Relaxed structures: R-3m Ba2NF(10-14) on F-43m BAs(110)

3 cells of Ba2NF(10-14) on 6 of BAs(110), with [20-2-1] along [1-1-1]; the film is strained by +3.3% and −1.8% in the plane and −0.3% along its normal. The learned potential PET-MAD placed the film on the substrate, for up to three pairs of terminations. DFT then relaxed up to 6 Å on each side of the interface, with the rest of the substrate held and the rest of the film rigid, and the same atoms of each slab alone.

The interface (84 As, 84 B, 48 Ba, 24 F and 24 N atoms), relaxed in r2SCAN+rVV10:
264
Lattice="6.7606 4.7805 0 -6.7606 9.5609 0 0 0 60.48" pbc="T T F"
As -0.004 1.116 7.626
As -3.384 5.897 7.626
As -0.004 5.897 7.626
As 3.377 5.897 7.626
As -3.384 10.677 7.626
As -0.004 10.677 7.626
B 1.687 2.119 8.153
B -1.693 6.899 8.153
B 1.687 6.899 8.153
B 5.068 6.899 8.153
B -1.693 11.68 8.153
B 1.687 11.68 8.153
As -1.69 3.611 9.468
As 1.69 3.611 9.468
As 5.07 3.611 9.468
B -0.001 4.776 9.452
B 3.379 4.776 9.452
As -5.071 8.392 9.468
As -1.69 8.392 9.468
As 1.69 8.392 9.468
B -3.381 9.556 9.452
B -0.001 9.556 9.452
B 3.379 9.556 9.452
B -0.001 14.337 9.452
As 0.003 1.188 11.154
B 1.693 2.383 11.171
As -3.378 5.969 11.154
As 0.003 5.969 11.154
As 3.383 5.969 11.154
B -1.688 7.164 11.171
B 1.693 7.164 11.171
B 5.073 7.164 11.171
As -3.378 10.749 11.154
As 0.003 10.749 11.154
B -1.688 11.944 11.171
B 1.693 11.944 11.171
B 0 0 12.846
As -1.69 3.585 12.846
As 1.69 3.585 12.846
As 5.07 3.585 12.846
B -3.38 4.78 12.846
B 0 4.781 12.846
B 3.38 4.78 12.846
As -5.07 8.366 12.846
As -1.69 8.366 12.846
As 1.69 8.366 12.846
B -3.38 9.561 12.846
B 0 9.561 12.846
As 0 1.195 14.536
B -1.69 2.39 14.536
B 1.69 2.39 14.536
As -3.38 5.976 14.536
As 0 5.976 14.536
As 3.38 5.976 14.536
B -5.07 7.171 14.536
B -1.69 7.171 14.536
B 1.69 7.171 14.536
As -3.38 10.756 14.536
As 0 10.756 14.536
B -1.69 11.951 14.536
B 0 0 16.226
As -1.69 3.585 16.226
As 1.69 3.585 16.226
As 5.07 3.585 16.226
B -3.38 4.78 16.226
B 0 4.781 16.226
B 3.38 4.78 16.226
As -5.07 8.366 16.226
As -1.69 8.366 16.226
As 1.69 8.366 16.226
B -3.38 9.561 16.226
B 0 9.561 16.226
As 0 1.195 17.916
B -1.69 2.39 17.916
B 1.69 2.39 17.916
As -3.38 5.976 17.916
As 0 5.976 17.916
As 3.38 5.976 17.916
B -5.07 7.171 17.916
B -1.69 7.171 17.916
B 1.69 7.171 17.916
As -3.38 10.756 17.916
As 0 10.756 17.916
B -1.69 11.951 17.916
B 0 0 19.606
As -1.69 3.585 19.606
As 1.69 3.585 19.606
As 5.07 3.585 19.606
B -3.38 4.78 19.606
B 0 4.781 19.606
B 3.38 4.78 19.606
As -5.07 8.366 19.606
As -1.69 8.366 19.606
As 1.69 8.366 19.606
B -3.38 9.561 19.606
B 0 9.561 19.606
As 0 1.195 21.297
B -1.69 2.39 21.297
B 1.69 2.39 21.297
As -3.38 5.976 21.297
As 0 5.976 21.297
As 3.38 5.976 21.297
B -5.07 7.171 21.297
B -1.69 7.171 21.297
B 1.69 7.171 21.297
As -3.38 10.756 21.297
As 0 10.756 21.297
B -1.69 11.951 21.297
B 0 0 22.987
As -1.69 3.585 22.987
As 1.69 3.585 22.987
As 5.07 3.585 22.987
B -3.38 4.78 22.987
B 0 4.781 22.987
B 3.38 4.78 22.987
As -5.07 8.366 22.987
As -1.69 8.366 22.987
As 1.69 8.366 22.987
B -3.38 9.561 22.987
B 0 9.561 22.987
As 0 1.195 24.677
B -1.69 2.39 24.677
B 1.69 2.39 24.677
As -3.38 5.976 24.677
As 0 5.976 24.677
As 3.38 5.976 24.677
B -5.07 7.171 24.677
B -1.69 7.171 24.677
B 1.69 7.171 24.677
As -3.38 10.756 24.677
As 0 10.756 24.677
B -1.69 11.951 24.677
B -0.001 14.329 26.348
As -1.692 3.578 26.375
As 1.689 3.576 26.378
B -0.001 4.768 26.353
B 3.38 4.77 26.354
As -5.069 8.361 26.375
As -1.689 8.362 26.381
As 1.693 8.359 26.379
B -3.379 9.552 26.353
B 0.001 9.554 26.362
B 3.381 9.552 26.352
As -1.69 13.144 26.374
As -0.008 1.187 28.055
B 1.684 2.365 28.058
As -3.375 5.982 28.06
As 0.005 5.987 28.057
As 3.385 5.967 28.066
B 5.068 7.149 28.052
B -1.686 7.165 28.069
B 1.705 7.154 28.06
As -3.373 10.766 28.058
As -0.002 10.772 28.069
B 1.693 11.938 28.055
B -1.691 11.954 28.06
B 0.001 4.505 29.389
B 3.386 4.501 29.428
B -3.356 9.3 29.409
B 3.382 9.271 29.384
B -0.014 14.061 29.411
B 0.006 9.325 29.453
As -1.681 3.496 29.877
As 1.676 3.493 29.866
As -5.057 8.312 29.854
As -1.673 8.284 29.908
As 1.684 8.285 29.87
As -1.696 13.04 29.937
Ba 5.61 5.954 32.73
Ba 3.315 9.054 32.812
Ba 0.244 6.97 32.869
Ba -1.974 10.284 32.908
Ba 1.127 12.301 33.022
Ba 2.6 3.811 33.094
F -0.63 3.953 33.245
N 0.605 9.624 33.221
F -5.073 10.309 33.225
N 3.011 6.432 33.267
F -2.829 6.946 33.272
N -1.462 12.902 33.375
Ba -0.302 4.197 35.842
F 5.772 6.114 35.82
Ba 2.851 6.429 35.794
Ba -2.534 7.375 35.836
F 3.484 9.257 35.753
Ba 0.547 9.535 35.76
N -2.154 10.056 35.83
Ba -4.813 10.567 35.848
F 1.286 12.429 35.808
Ba -1.659 12.792 35.845
N 2.368 3.678 35.866
N 0.12 6.869 35.864
Ba 2.284 3.56 38.607
Ba 0.03 6.747 38.607
Ba -2.223 9.934 38.607
Ba -0.907 1.472 38.692
N -0.443 4.102 38.657
Ba -3.161 4.659 38.692
F 2.933 6.489 38.652
N -2.697 7.289 38.657
Ba -5.414 7.846 38.692
F 0.68 9.675 38.652
N -4.95 10.476 38.657
F -1.574 12.863 38.652
Ba -0.507 3.977 41.422
Ba -2.761 7.164 41.422
Ba -5.014 10.351 41.422
F 2.396 3.718 41.467
N 5.78 6.112 41.472
Ba 3.062 6.669 41.507
F 0.142 6.905 41.467
N 3.526 9.299 41.472
Ba 0.809 9.856 41.507
F -2.111 10.092 41.467
N 1.273 12.486 41.472
Ba -1.445 13.043 41.507
Ba 5.716 5.987 44.237
Ba 3.463 9.174 44.237
Ba 1.209 12.361 44.237
Ba 2.525 3.899 44.322
F -0.395 4.135 44.282
N 2.989 6.529 44.288
Ba 0.271 7.086 44.322
F -2.649 7.322 44.282
N 0.735 9.716 44.288
Ba -1.982 10.273 44.322
F -4.902 10.509 44.282
N -1.518 12.903 44.288
F -0.932 1.365 47.097
N 2.451 3.759 47.102
Ba -0.266 4.316 47.137
F -3.186 4.552 47.097
Ba 2.925 6.404 47.052
N 0.198 6.946 47.102
Ba -2.52 7.503 47.137
F -5.44 7.739 47.097
Ba 0.672 9.591 47.052
N -2.056 10.133 47.102
Ba -4.773 10.69 47.137
Ba -1.582 12.778 47.052
Ba 2.366 3.737 49.9
Ba 0.113 6.924 49.9
Ba -2.141 10.111 49.9
Ba -0.739 1.536 49.955
N -0.295 4.239 49.99
Ba -2.993 4.723 49.955
F 3.057 6.615 50.046
N -2.549 7.427 49.99
Ba -5.246 7.91 49.955
F 0.804 9.802 50.046
N -4.802 10.614 49.99
F -1.45 12.989 50.046
N -0.927 1.446 52.511
N -3.18 4.633 52.511
N -5.434 7.82 52.511
F 2.579 3.891 52.672
Ba -0.426 4.137 52.66
F 0.325 7.078 52.672
Ba -2.68 7.324 52.66
F -1.928 10.265 52.672
Ba -4.934 10.511 52.66
Ba 3.303 6.823 52.825
Ba 1.05 10.01 52.825
Ba -1.204 13.197 52.825

The strained slab of R-3m Ba2NF(10-14) alone (48 Ba, 24 F and 24 N atoms), relaxed in r2SCAN+rVV10:
96
Lattice="6.7606 4.7805 0 -6.7606 9.5609 0 0 0 33.6" pbc="T T F"
Ba 5.581 5.934 6.891
Ba 3.331 9.126 6.895
Ba 1.083 12.317 6.897
Ba 2.568 3.791 7.037
F -0.474 4.098 7.046
Ba 0.321 6.979 7.035
F -2.735 7.272 7.046
Ba -1.924 10.173 7.032
F -5.003 10.47 7.048
N 3.028 6.536 7.213
N 0.782 9.729 7.212
N -1.474 12.911 7.211
F -3.193 4.516 9.625
F 5.818 6.109 9.624
F -5.449 7.704 9.627
N 2.412 3.691 9.69
N 0.16 6.88 9.691
N -2.09 10.068 9.69
Ba -0.251 4.199 9.778
Ba 2.887 6.408 9.76
Ba -2.502 7.388 9.776
Ba 0.635 9.596 9.761
Ba -4.755 10.573 9.777
Ba -1.62 12.784 9.76
Ba 2.379 3.618 12.539
Ba 0.125 6.805 12.539
Ba -2.128 9.992 12.539
Ba -0.812 1.53 12.624
N -0.349 4.16 12.59
Ba -3.066 4.717 12.624
F 3.028 6.546 12.584
N -2.602 7.347 12.59
Ba -5.32 7.904 12.624
F 0.775 9.733 12.584
N -4.856 10.534 12.59
F -1.479 12.92 12.584
N -0.886 1.39 15.405
F 2.491 3.776 15.399
Ba -0.412 4.035 15.354
N -3.14 4.577 15.405
Ba 3.157 6.727 15.439
F 0.237 6.963 15.399
Ba -2.666 7.222 15.354
N -5.393 7.764 15.405
Ba 0.904 9.914 15.439
F -2.016 10.15 15.399
Ba -4.919 10.409 15.354
Ba -1.35 13.101 15.439
F -0.3 4.193 18.214
Ba 5.811 6.045 18.169
N 3.084 6.587 18.22
F -2.554 7.38 18.214
Ba 3.557 9.232 18.169
N 0.83 9.774 18.22
F -4.807 10.567 18.214
Ba 1.304 12.419 18.169
N -1.423 12.961 18.22
Ba 2.62 3.957 18.254
Ba 0.366 7.144 18.254
Ba -1.887 10.331 18.254
F -0.838 1.423 21.029
N 2.546 3.817 21.035
F -3.091 4.61 21.029
Ba 3.02 6.462 20.984
N 0.293 7.003 21.035
F -5.345 7.797 21.029
Ba 0.766 9.649 20.984
N -1.961 10.19 21.035
Ba -1.487 12.835 20.984
Ba -0.171 4.373 21.069
Ba -2.425 7.561 21.069
Ba -4.678 10.748 21.069
Ba 2.461 3.795 23.832
Ba 0.207 6.982 23.832
Ba -2.046 10.169 23.832
Ba -0.645 1.594 23.887
N -0.2 4.297 23.922
Ba -2.898 4.781 23.887
N -2.454 7.484 23.922
Ba -5.152 7.968 23.887
N -4.707 10.671 23.922
F 3.152 6.673 23.978
F 0.899 9.86 23.978
F -1.355 13.047 23.978
N -0.832 1.504 26.443
N -3.085 4.691 26.443
N -5.339 7.878 26.443
F 2.674 3.949 26.604
Ba -0.332 4.195 26.592
F 0.42 7.136 26.604
Ba -2.585 7.382 26.592
F -1.833 10.323 26.604
Ba -4.839 10.569 26.592
Ba 3.398 6.881 26.757
Ba 1.144 10.068 26.757
Ba -1.109 13.255 26.757
